Relaxed structures: amorphous SiO2/HfO2 with an oxide layer of 75% Ge and 25% W

Each slab has the added oxide between SiO2 below and HfO2 above. Learned potentials melted, quenched and relaxed it. DFT then relaxed only its middle, for up to 12 steps.

A slab (Ge6Hf24O114Si24W2), relaxed in r2SCAN:
170
Lattice="10.5 0 0 0 10.5 0 0 0 30" pbc="T T F"
O 4.05 3.231 5.445
O 6.595 4.036 5.518
O 1.349 4.02 5.698
O 7.47 6.649 5.708
O 6.12 1.372 5.855
O 3.249 5.728 5.928
O 5.039 7.69 5.863
Si 5.555 2.891 6.03
O 9.084 4.483 6.116
O 6.96 9.418 6.065
Si 2.902 4.169 6.178
Si 7.578 5.099 6.282
Si 6.583 7.89 6.344
O 8.576 0.774 6.536
Si 0.034 3.964 6.682
Si 3.808 7.034 6.692
Si 7.029 0.372 6.791
O 2.605 8.134 6.802
O 0.534 10.145 7.034
O 0.008 2.388 7.07
Si 9.966 0.881 7.346
O 5.448 2.96 7.636
Si 1.488 8.949 7.688
O 2.979 3.756 7.769
O 6.995 5.216 7.817
O 0.316 5.029 7.874
O 6.71 7.757 7.969
O 4.504 6.445 8.066
O 0.514 7.755 8.243
O 6.599 0.377 8.415
Si 6.077 6.374 8.536
Si 4.164 3.02 8.593
O 2.411 9.719 8.773
O 9.461 0.794 8.876
Si 0.559 6.25 8.884
O 3.743 1.508 9.002
Si 3.408 0.051 9.686
O 1.827 5.978 9.839
O 9.694 6.099 9.792
O 4.572 3.828 9.885
O 4.821 9.803 9.922
Si 6.205 0.153 9.96
O 9.347 3.398 9.982
O 6.168 6.117 10.138
Si 9.833 1.847 10.19
O 5.911 1.587 10.706
O 0.912 1.959 10.698
Si 9.427 4.837 10.789
O 7.32 9.87 10.831
O 2.7 0.201 11.138
Si 5.045 2.891 11.12
O 8.958 1.3 11.431
Si 1.491 5.883 11.439
O 8.101 5.182 11.639
Si 6.49 5.439 11.6
Si 2.174 1.623 11.69
O 0.291 4.803 11.711
O 9.849 9.415 11.706
O 3.597 2.5 11.769
O 5.939 3.916 11.943
O 0.971 7.352 11.854
Si 8.501 10.309 11.852
O 2.834 5.514 12.215
Si 10.449 8.271 12.676
O 5.724 6.274 12.768
O 9.136 7.449 13.208
O 1.878 1.744 13.286
O 7.989 10.236 13.379
Hf 4.025 5.742 13.694
O 0.809 8.865 13.934
O 4.679 1.105 14.192
Ge 3.333 2.26 14.19
O 4.009 3.863 14.185
O 2.925 7.027 14.764
Ge 8.953 7.127 14.916
Si 7.863 10.167 14.987
Ge 1.41 7.764 15.19
O 7.696 6.095 15.382
O 0.063 6.639 15.412
O 6.349 9.853 15.471
O 8.386 1.042 15.636
O 8.743 8.874 15.608
Ge 4.898 0.289 15.732
O 1.778 4.373 15.659
O 2.894 1.934 15.869
O 3.597 9.679 16.06
O 1.315 8.585 16.764
W 2.176 3.341 16.948
O 9.45 4.065 16.921
O 6.556 3.738 17.123
O 5.355 1.3 17.193
Hf 9.103 2.053 17.157
O 0.719 2.256 17.198
O 3.99 3.761 17.346
Hf 7.389 5.603 17.337
O 5.622 6.752 17.271
Ge 2.971 9.004 17.561
Si 5.325 2.936 17.732
O 8.864 6.956 17.733
Hf 9.515 8.801 17.775
O 10.012 0.322 17.866
O 1.464 4.752 18.288
O 3.101 7.442 18.426
Ge 10.167 4.522 18.543
O 4.782 9.266 18.481
O 7.745 1.744 18.661
O 7.743 9.508 18.806
O 2.261 9.977 18.858
O 2.486 2.267 18.954
O 8.411 4.655 18.958
W 5.019 7.002 19.01
Hf 6.128 0.347 19.116
Hf 0.883 1.016 19.258
O 5.28 2.56 19.33
O 10.17 2.861 19.382
O 6.66 6.234 19.42
O 4.081 5.563 19.568
O 10.203 8.703 19.594
O 10.431 5.667 20.036
Hf 2.085 5.816 20.124
O 4.675 0.46 20.539
Hf 8.501 2.338 20.494
Hf 3.567 2.294 20.584
Hf 8.389 5.888 20.585
O 4.972 8.003 20.579
Hf 3.407 9.319 20.552
Hf 8.756 9.501 20.644
O 9.892 0.766 20.666
O 7.322 0.628 20.957
O 2.19 0.722 21.041
O 2.361 4.066 21.047
O 2.186 7.65 21.037
O 7.839 7.735 21.121
O 7.62 4.082 21.168
O 3.44 2.395 22.727
O 8.689 2.397 22.722
O 3.437 5.893 22.721
O 8.687 5.895 22.715
O 3.442 9.399 22.727
O 8.691 9.4 22.72
O 0.91 2.396 22.921
O 6.159 2.393 22.92
O 0.906 5.896 22.91
O 6.157 5.895 22.91
O 0.912 9.398 22.921
O 6.159 9.394 22.917
Hf 2.026 0.648 23.211
Hf 7.275 0.645 23.204
Hf 2.023 4.148 23.205
Hf 7.273 4.145 23.199
Hf 2.023 7.645 23.202
Hf 7.273 7.645 23.197
Hf 4.687 2.394 24.312
Hf 9.934 2.396 24.31
Hf 4.686 5.893 24.305
Hf 9.934 5.895 24.302
Hf 4.688 9.392 24.311
Hf 9.937 9.395 24.308
O 0.58 0.646 24.735
O 3.389 0.648 24.691
O 5.832 0.642 24.731
O 8.638 0.648 24.682
O 0.579 4.148 24.729
O 3.388 4.148 24.682
O 5.831 4.146 24.727
O 8.636 4.151 24.678
O 0.581 7.643 24.727
O 3.389 7.644 24.677
O 5.833 7.641 24.727
O 8.639 7.646 24.672

A slab (Ge6Hf24O114Si24W2), relaxed in r2SCAN:
170
Lattice="10.5 0 0 0 10.5 0 0 0 29" pbc="T T F"
O 5.556 5.339 5.033
O 2.915 6.08 5.059
O 3.831 10.454 5.072
O 4.749 7.971 5.153
O 6.627 9.704 5.176
O 1.243 9.675 5.307
Si 4.431 6.442 5.538
O 7.293 3.114 5.585
O 9.223 9.119 5.575
Si 5.069 9.499 5.612
O 1.045 4.351 5.693
O 0.517 7.113 5.692
Si 2.395 0.167 5.87
O 1.891 1.73 5.925
Si 1.555 5.878 5.949
O 9.864 2.401 5.996
Si 6.113 4.17 6.031
Si 0.204 8.68 6.083
Si 7.862 9.688 6.253
Si 0.844 2.901 6.43
O 4.822 3.277 6.503
Si 8.362 2.306 6.562
O 8.015 0.734 6.741
O 4.457 6.346 7.152
O 5.171 9.845 7.211
O 6.718 4.893 7.37
O 2.683 10.059 7.357
O 1.917 5.953 7.53
O 7.599 8.615 7.468
O 0.293 8.938 7.69
O 8.348 3.036 8.033
O 0.941 3.118 8.043
Si 4.509 2.993 8.083
Si 3.371 5.82 8.215
Si 4.021 10.445 8.193
O 3.85 1.557 8.282
Si 7.117 3.914 8.614
O 3.652 4.265 8.632
O 5.896 2.903 8.909
Si 7.623 8.867 9.073
Si 0.193 8.836 9.274
O 3.507 6.742 9.522
O 9.139 9.045 9.627
O 6.883 10.24 9.582
Si 0.862 3.386 9.662
O 3.824 9.84 9.685
O 0.271 4.878 9.783
O 0.723 7.403 9.796
O 7.341 4.807 9.872
O 6.892 7.645 9.853
O 1.148 9.931 9.967
O 2.287 3.373 10.43
O 10.372 2.449 10.579
Si 0.189 6.194 10.688
Si 2.566 9.765 10.749
O 9.16 6.527 10.972
Si 3.572 7.018 11.117
Si 7.041 0.127 11.166
O 8.31 1.117 11.332
Ge 8.02 5.298 11.342
Si 6.524 7.733 11.448
O 2.583 8.285 11.457
O 4.943 7.673 11.619
O 5.768 0.938 11.694
Si 3.131 3.919 11.715
O 2.599 0.509 11.765
Si 9.289 2.321 11.781
O 4.618 3.258 11.828
O 3.359 5.531 11.767
O 7.123 9.172 11.952
O 8.578 3.828 12.08
O 0.866 5.909 12.142
O 6.961 6.338 12.219
Si 5.333 2.092 12.739
O 2.26 3.241 12.942
Ge 2.588 1.523 13.182
O 9.634 2.081 13.346
O 6.572 2.618 13.617
O 4.224 1.482 13.756
Ge 0.674 6.38 13.813
O 9.571 7.11 13.825
O 1.439 0.825 14.266
O 2.239 7.012 14.398
Hf 8.251 2.925 14.531
O 6.68 7.239 14.59
Ge 8.301 6.559 14.896
O 8.265 4.845 15.059
O 6.492 10.002 15.101
O 0.654 5.275 15.234
O 0.978 9.036 15.707
Ge 2.16 6.018 15.891
W 6.343 8.527 15.922
W 1.495 0.151 15.996
O 8.228 1.979 16.225
O 3.404 4.87 16.238
O 3.207 0.791 16.282
O 8.3 7.602 16.333
O 4.605 8.258 16.269
O 0.284 1.116 16.888
O 2.095 6.838 17.491
O 6.912 8.94 17.697
O 2.072 9.862 17.9
Hf 9.012 1.54 17.971
O 4.951 2.812 18.038
O 2.429 2.911 18.044
O 10.211 3.374 17.995
Hf 3.747 4.489 18.145
O 10.067 6.253 18.089
O 4.654 6.412 18.236
Hf 3.57 8.232 18.216
Hf 3.521 1.165 18.263
O 9.562 9.864 18.301
O 4.65 9.963 18.253
Hf 8.748 7.992 18.371
Ge 9.118 4.736 18.594
O 7.719 5.923 18.643
O 7.948 3.365 18.829
O 7.312 0.968 19.072
Hf 1.073 2.949 19.527
Hf 1.057 6.499 19.505
Hf 6.197 9.848 19.528
Hf 0.786 9.951 19.503
Hf 6.214 2.714 19.576
O 2.247 4.838 19.576
Hf 6.089 6.514 19.631
O 2.168 8.167 19.723
O 2.119 1.108 19.754
O 10.146 1.328 19.913
O 7.42 8.179 19.919
O 5.225 4.597 19.972
O 10.161 8.085 20.001
O 4.848 8.179 20.019
O 4.932 1.153 20.076
O 10.136 4.718 20.103
O 0.831 2.918 21.687
O 6.081 2.918 21.685
O 0.832 6.418 21.689
O 6.082 6.42 21.687
O 0.835 9.913 21.692
O 6.082 9.916 21.688
O 3.554 2.926 21.881
O 8.803 2.917 21.88
O 3.553 6.429 21.883
O 8.805 6.421 21.883
O 3.554 9.923 21.883
O 8.806 9.918 21.883
Hf 4.669 1.174 22.169
Hf 9.92 1.169 22.17
Hf 4.669 4.677 22.169
Hf 9.919 4.669 22.17
Hf 4.671 8.175 22.172
Hf 9.923 8.169 22.175
Hf 2.084 2.924 23.271
Hf 7.332 2.917 23.27
Hf 2.083 6.425 23.275
Hf 7.334 6.419 23.272
Hf 2.086 9.922 23.276
Hf 7.335 9.918 23.272
O 0.788 1.174 23.645
O 6.037 1.172 23.644
O 0.788 4.675 23.645
O 6.038 4.673 23.643
O 6.042 8.17 23.645
O 3.23 1.176 23.694
O 8.479 1.168 23.694
O 3.23 4.676 23.695
O 8.479 4.666 23.693
O 0.792 8.169 23.651
O 3.235 8.176 23.702
O 8.484 8.17 23.7

A slab (Ge6Hf24O114Si24W2), relaxed in r2SCAN:
170
Lattice="10.5 0 0 0 10.5 0 0 0 30" pbc="T T F"
O 7.792 6.409 5.459
O 9.318 0.576 5.572
O 4.4 3.028 5.649
O 6.5 4.325 5.612
O 5.131 6.697 5.567
O 0.735 9.336 5.596
O 9.634 3.344 5.743
O 1.735 3.892 5.834
O 7.236 1.981 5.897
O 10.344 5.91 5.95
O 2.828 7.731 5.856
Si 6.416 5.857 6.033
Si 8.843 1.992 6.233
Si 5.953 2.95 6.214
O 9.013 8.357 6.212
Si 9.833 9.723 6.309
Si 0.259 4.372 6.353
Si 9.035 6.769 6.414
Si 2.049 9.017 6.454
Si 3.193 3.701 6.562
O 2.794 10.474 6.561
Si 3.943 6.858 6.669
O 3.531 5.275 7.043
O 3.059 2.506 7.684
O 6.294 5.914 7.663
O 9.304 1.963 7.802
O 5.747 2.725 7.803
Si 2.815 0.906 7.914
O 4.352 7.884 7.906
O 1.593 8.544 7.936
O 9.842 10.011 7.909
O 0.318 4.396 7.981
O 8.743 6.346 7.987
Si 10.226 0.905 8.636
O 1.346 0.961 8.605
O 3.918 0.04 8.799
Si 7.461 5.685 8.765
O 7.516 4.09 9.082
Si 4.311 8.984 9.064
O 1.68 6.304 9.225
Si 6.274 3.094 9.284
Si 0.952 4.873 9.382
Si 1.744 7.896 9.426
O 5.795 9.012 9.634
O 2.022 3.776 9.918
O 5.063 3.815 10.093
O 3.169 8.386 10.055
O 9.697 0.901 10.163
O 7.208 6.415 10.188
O 6.928 2.006 10.306
O 10.3 4.999 10.513
O 0.676 8.363 10.552
O 2.686 1.464 11.121
O 7.726 9.769 11.05
Si 6.171 9.352 11.161
Si 2.211 3.01 11.337
Si 8.97 0.212 11.445
O 5.006 10.35 11.72
Si 7.445 2.48 11.811
O 8.516 3.695 11.8
Ge 5.012 4.036 11.844
Si 6.866 6.611 11.772
Si 10.058 4.176 11.898
O 0.734 3.05 12.037
O 6.108 8.012 12.038
Si 0.736 8.856 12.107
Ge 3.376 0.257 12.202
O 3.331 3.82 12.23
O 5.769 5.529 12.27
O 10.108 9.983 12.294
O 8.279 1.274 12.452
O 2.212 9.454 12.504
O 6.091 2.877 12.609
O 8.247 6.697 12.619
O 0.238 7.689 13.135
O 10.228 5.127 13.185
Si 9.595 6.574 13.513
O 3.716 1.171 13.648
O 0.986 0.886 14.64
Ge 2.633 1.332 14.986
O 2.872 5.951 14.95
O 9.225 6.614 15.102
O 6.679 5.789 15.475
O 2.794 2.798 15.867
Hf 0.748 9.9 15.933
O 2.957 10.381 16
O 1.378 7.979 16.076
O 9.335 9.643 16.288
W 2.659 6.724 16.449
W 8.023 6.014 16.48
O 8.226 1.793 16.627
O 9.059 4.474 16.784
O 3.988 7.912 16.785
O 4.89 1.476 17.216
O 4.305 5.164 17.193
O 8.104 7.627 17.37
Hf 3.864 3.189 17.46
O 5.923 9.654 17.545
Hf 4.03 9.869 17.62
O 0.886 0.162 17.709
Ge 8.949 2.973 17.68
O 1.703 5.678 17.67
Hf 6.755 0.953 17.792
Ge 9.001 9.016 17.855
O 7.07 5.559 18.119
Ge 5.424 5.342 18.566
O 10.313 3.036 18.808
O 8.022 10.067 18.838
O 5.522 3.585 18.881
O 7.897 2.396 19.016
O 2.657 3.419 19.004
O 10.308 8.601 18.987
O 2.956 8.689 19.023
O 3.165 0.703 19.33
Hf 1.011 4.825 19.383
Hf 1.437 10.037 19.484
O 9.805 5.792 19.732
O 5.94 0.894 19.766
O 4.663 6.3 19.794
O 1.71 6.34 20.493
Hf 2.805 2.241 20.64
Hf 6.524 2.631 20.615
Hf 3.376 7.558 20.621
O 0.935 1.048 20.671
Hf 9.659 2.13 20.717
Hf 10.191 7.427 20.694
Hf 6.901 9.807 20.658
O 1.196 3.541 21.108
O 8.409 8.545 21.103
O 1.335 8.748 21.146
O 4.97 8.905 21.122
O 8.14 0.88 21.154
O 4.64 3.122 21.204
O 8.291 3.561 21.221
O 3.05 2.237 22.809
O 6.551 2.238 22.81
O 10.052 2.236 22.809
O 3.053 7.489 22.8
O 6.554 7.489 22.802
O 10.052 7.488 22.801
O 3.049 4.763 22.996
O 6.551 4.765 22.998
O 10.053 4.763 22.999
O 3.057 10.016 22.997
O 6.555 10.018 22.995
O 10.052 10.015 22.998
Hf 1.3 3.646 23.291
Hf 4.8 3.649 23.288
Hf 8.3 3.648 23.29
Hf 1.304 8.9 23.281
Hf 4.805 8.9 23.282
Hf 8.303 8.9 23.284
Hf 3.055 0.984 24.391
Hf 6.554 0.984 24.392
Hf 10.053 0.983 24.392
Hf 3.051 6.236 24.384
Hf 6.552 6.237 24.386
Hf 10.053 6.236 24.386
O 1.3 2.277 24.767
O 4.798 2.281 24.764
O 8.304 2.279 24.764
O 1.303 5.087 24.815
O 4.8 5.091 24.81
O 8.301 5.089 24.813
O 1.301 7.529 24.753
O 4.802 7.532 24.756
O 8.305 7.53 24.758
O 1.305 10.334 24.811
O 4.807 10.337 24.813
O 8.3 10.335 24.816

A slab (Ge6Hf24O114Si24W2), relaxed in r2SCAN:
170
Lattice="10.5 0 0 0 10.5 0 0 0 30" pbc="T T F"
O 3.676 7.601 5.468
O 3.082 10.198 5.602
O 5.307 5.463 5.683
O 2.122 2.226 5.764
O 2.661 4.949 5.758
O 0.123 4.007 5.96
O 5.762 9.239 5.975
Si 3.829 6.07 6.065
Si 4.127 9.036 6.147
O 0.396 0.261 6.192
O 7.866 4.524 6.217
O 7.292 7.121 6.208
Si 1.979 0.696 6.34
O 8.884 2.026 6.318
Si 1.704 3.715 6.321
O 8.358 9.813 6.272
Si 9.169 3.607 6.642
Si 6.698 5.622 6.564
Si 7.172 8.71 6.641
Si 9.377 0.523 6.77
O 3.804 6.419 7.648
O 4.008 9.13 7.763
O 2.336 0.606 7.935
O 1.901 3.538 7.924
O 6.119 5.39 8.116
O 9.402 3.874 8.227
O 7.287 8.563 8.274
O 9.405 0.626 8.397
O 8.967 6.445 8.511
Si 4.685 5.792 8.839
Si 3.455 10.267 8.759
Si 9.754 5.168 9.132
O 0.86 5.498 9.184
Si 8.414 7.812 9.185
O 4.608 0.813 9.282
Si 2.038 4.349 9.3
O 3.617 4.753 9.506
O 9.505 8.875 9.617
Si 9.695 10.468 9.859
O 4.956 6.927 9.983
O 2.98 9.581 10.166
O 0.729 -0.001 10.285
O 1.649 3.376 10.537
O 9.363 4.981 10.627
O 7.763 7.273 10.575
Si 5.171 0.491 10.779
O 6.557 1.252 10.825
O 5.577 9.387 11.031
O 8.928 0.589 11.156
Si 1.698 9.586 11.2
Si 5.14 7.847 11.299
O 1.419 8.014 11.576
O 8.019 3.076 11.666
O 4.185 1.264 11.811
Si 7.76 1.505 11.839
Si 9.042 4.231 11.986
Si 1.439 3.754 12.104
Si 7.817 6.894 12.136
O 1.641 5.371 12.167
O 3.852 7.989 12.243
O 4.878 3.922 12.34
O 6.135 6.873 12.325
O 10.392 3.54 12.544
O 1.708 10.345 12.63
O 8.266 5.45 12.733
Si 4.105 2.55 12.817
W 2.418 6.904 12.841
O 8.64 7.999 12.924
O 2.51 2.934 12.985
O 7.386 1.335 13.418
Ge 5.398 5.226 13.566
O 3.779 5.885 13.676
Si 1.051 10.429 14.123
O 4.739 1.995 14.22
O 1.725 7.45 14.279
O 10.338 9.379 14.327
O 0.433 1.407 14.404
O 6.452 4.077 14.371
Si 9.185 8.259 14.47
Ge 6.442 2.309 14.602
O 5.224 9.343 14.813
O 6.135 6.462 14.878
O 0.563 4.479 15.001
O 7.868 8.966 15.147
O 2.273 10.098 15.126
O 9.533 6.895 15.219
Ge 0.751 2.798 15.434
Ge 6.364 8.153 15.433
Ge 3.796 9.696 15.805
O 2.41 2.474 15.954
O 6.976 2.078 16.217
O 7.802 4.837 16.361
Hf 9.747 5.26 16.422
O 4.118 0.613 16.812
O 10.15 2.964 16.789
Ge 6.264 5.633 16.782
O 3.867 8.324 16.812
O 4.527 5.617 16.852
O 6.743 7.45 17.073
W 3.17 1.994 17.574
O 4.43 3.208 17.718
O 10.268 6.456 17.908
Hf 7.578 2.906 17.981
O 1.54 1.287 18.251
O 2.019 3.722 18.294
O 6.43 4.704 18.369
O 9.156 4.214 18.529
Hf 3.494 5.015 18.526
O 5.668 9.614 18.633
O 2.079 9.327 18.713
O 8.991 1.575 18.799
O 2.536 6.78 18.85
Hf 3.881 8.36 18.803
O 9.181 9.024 18.765
Hf 0.215 2.824 18.958
Hf 0.624 7.85 19.04
Hf 7.269 8.341 18.973
O 6.466 1.927 19.293
O 5.318 7.092 19.396
O 3.735 1.339 19.462
O 7.75 6.781 20.046
Hf 9.319 0.109 20.149
Hf 2.074 0.267 20.137
Hf 5.532 0.464 20.118
Hf 9.37 5.435 20.207
O 4.243 4.545 20.299
Hf 6.074 5.428 20.263
O 0.421 1.422 20.465
O 0.279 4.041 20.584
O 0.185 6.856 20.57
O 0.455 9.437 20.618
O 3.894 9.528 20.613
O 7.396 9.757 20.554
O 7.608 4.233 20.729
O 2.216 0.176 22.293
O 5.716 0.179 22.287
O 9.207 0.178 22.29
O 2.218 5.427 22.297
O 5.721 5.43 22.299
O 9.21 5.429 22.301
O 2.221 2.899 22.486
O 5.718 2.902 22.491
O 9.216 2.902 22.489
O 2.22 8.149 22.489
O 5.722 8.148 22.492
O 9.218 8.148 22.489
Hf 0.469 4.015 22.778
Hf 3.969 4.015 22.78
Hf 7.467 4.018 22.783
Hf 0.468 9.263 22.774
Hf 3.971 9.262 22.773
Hf 7.469 9.264 22.773
Hf 2.219 1.426 23.876
Hf 5.717 1.424 23.876
Hf 9.215 1.428 23.875
Hf 2.22 6.678 23.881
Hf 5.721 6.677 23.886
Hf 9.218 6.679 23.885
O 0.461 0.131 24.246
O 3.971 0.128 24.246
O 7.464 0.131 24.247
O 0.469 2.571 24.298
O 3.966 2.571 24.305
O 7.467 2.573 24.305
O 0.47 5.381 24.253
O 3.969 5.381 24.255
O 7.466 5.381 24.263
O 0.469 7.824 24.303
O 3.97 7.823 24.303
O 7.472 7.826 24.307

A slab (Ge6Hf24O114Si24W2), relaxed in r2SCAN:
170
Lattice="10.5 0 0 0 10.5 0 0 0 30" pbc="T T F"
O 2.317 4.683 5.448
O 4.77 3.497 5.641
O 10.159 4.002 5.611
O 4.715 6.122 5.719
O 7.372 3.883 6
Si 3.841 4.795 6.04
O 1.594 2.268 6.222
Si 1.159 3.825 6.237
O 6.919 7.622 6.252
O 6.469 1.469 6.474
Si 6.066 3.047 6.525
O 2.811 0.039 6.594
Si 8.874 3.632 6.562
O 8.157 9.908 6.595
Si 5.41 7.195 6.729
O 4.389 8.449 6.797
O 8.982 2.022 6.856
O 9.612 7.793 7.009
Si 8.081 8.376 7.136
Si 7.846 0.887 7.151
Si 2.26 1.358 7.371
Si 3.17 9.232 7.488
O 3.602 4.779 7.64
O 1.856 8.238 7.654
O 1.033 4.197 7.823
O 8.996 4.578 7.885
O 5.712 3.369 8.097
Si 0.318 7.854 8.13
O 3.384 2.216 8.183
O 5.585 6.609 8.244
O 1.217 0.791 8.473
Si 4.162 3.597 8.582
O 7.768 0.681 8.737
Si 10.361 4.846 8.737
O 7.567 8.204 8.696
O 0.245 6.421 8.903
O 3.718 9.927 8.864
O 10.392 9.069 9.106
Si 6.398 7.382 9.455
Si 0.473 10.494 9.637
O 4.164 4.135 10.141
O 10.469 4.074 10.114
O 9.781 0.889 10.229
O 5.362 8.366 10.209
Si 8.226 0.465 10.261
Si 3.944 9.118 10.304
O 7.058 6.399 10.557
O 2.8 7.996 10.721
O 1.484 10.202 10.84
O 8.028 9.473 10.978
O 0.779 6.224 11.425
O 3.966 10.279 11.441
Si 10.49 4.84 11.53
O 7.515 1.175 11.587
O 2.346 1.96 11.666
Si 4.653 4.549 11.657
O 6.254 4.263 11.79
O 8.908 4.96 11.819
Si 7.373 5.455 11.836
Si 2.515 0.381 11.871
Ge 1.653 7.59 12.007
O 4.533 6.09 12.26
Si 7.672 10.224 12.41
O 0.898 3.966 12.509
O 0.302 8.529 12.573
O 3.676 3.799 12.707
Si 2.221 3.107 12.789
O 7.322 6.188 13.304
O 6.439 9.659 13.257
O 8.93 10.2 13.422
O 2.173 10.496 13.38
O 2.537 7.254 13.47
Si 4.028 6.674 13.713
Ge 9.989 8.957 14.049
O 1.876 2.621 14.293
O 4.93 7.886 14.331
O 9.581 4.576 14.384
Ge 8.495 5.979 14.588
O 4.445 0.201 14.747
O 9.265 7.526 14.812
O 3.949 5.572 14.902
W 5.617 9.511 14.989
Hf 1.67 0.746 15.122
O 0.308 9.837 15.294
Ge 0.242 3.921 15.526
O 7.181 0.023 15.6
O 1.503 5.1 15.669
O 7.509 5.531 15.984
O 0.378 2.236 16.188
O 8.155 2.56 16.267
O 3.908 3.354 16.536
W 3.214 4.907 16.53
O 2.82 0.339 16.634
Si 7.304 1.177 16.701
O 5.369 9.04 16.793
Ge 7.737 4.168 17.04
O 5.89 1.739 17.143
O 9.803 4.356 17.084
O 4.176 6.042 17.551
O 6.154 4.226 17.901
O 8.268 0.757 18.003
Hf 9.838 2.246 17.991
O 2.076 4.435 18.11
Ge 2.628 0.385 18.313
O 9.241 6.917 18.413
O 0.832 0.666 18.499
O 1.499 7.114 18.488
O 8.232 3.444 18.66
Hf 0.222 5.642 18.696
O 6.646 7.27 18.68
Hf 5.294 8.842 18.807
Hf 5.364 2.374 18.93
O 3.374 1.833 19.003
O 3.27 9.411 19.02
O 5.768 0.266 19.169
Hf 5.459 5.655 19.179
O 0.152 3.556 19.424
O 4.337 4.024 19.822
O 4.374 7.266 19.89
Hf 2.318 3.567 20.018
Hf 8.216 7.312 20.023
Hf 7.58 0.27 20.122
Hf 2.427 7.487 20.115
O 9.142 9.378 20.079
O 9.261 1.615 20.239
Hf 0.218 0.162 20.365
Hf 8.784 3.789 20.519
O 9.524 5.622 20.485
O 6.68 2.153 20.596
O 6.945 5.426 20.605
O 1.701 5.515 20.593
O 6.686 8.934 20.627
O 1.423 1.87 20.807
O 1.28 9.011 20.768
O 2.712 0.233 22.351
O 7.964 0.226 22.359
O 2.71 3.735 22.355
O 7.961 3.732 22.359
O 2.706 7.242 22.353
O 7.958 7.231 22.358
O 0.187 0.234 22.546
O 0.185 3.735 22.547
O 0.182 7.236 22.547
O 5.433 7.233 22.55
O 5.438 0.233 22.552
O 5.437 3.733 22.553
Hf 1.303 1.984 22.837
Hf 6.553 1.982 22.845
Hf 1.299 5.487 22.838
Hf 6.55 5.485 22.843
Hf 1.302 8.985 22.835
Hf 6.551 8.983 22.843
Hf 3.965 0.232 23.937
Hf 9.22 0.23 23.939
Hf 3.966 3.732 23.94
Hf 9.217 3.732 23.94
Hf 3.962 7.235 23.938
Hf 9.215 7.233 23.939
O 2.674 1.986 24.308
O 7.926 1.985 24.314
O 2.67 5.489 24.309
O 7.924 5.485 24.313
O 2.673 8.989 24.309
O 7.924 8.982 24.316
O 5.114 1.982 24.365
O 10.367 1.982 24.36
O 5.111 5.484 24.366
O 10.364 5.484 24.362
O 5.113 8.981 24.365
O 10.366 8.983 24.362
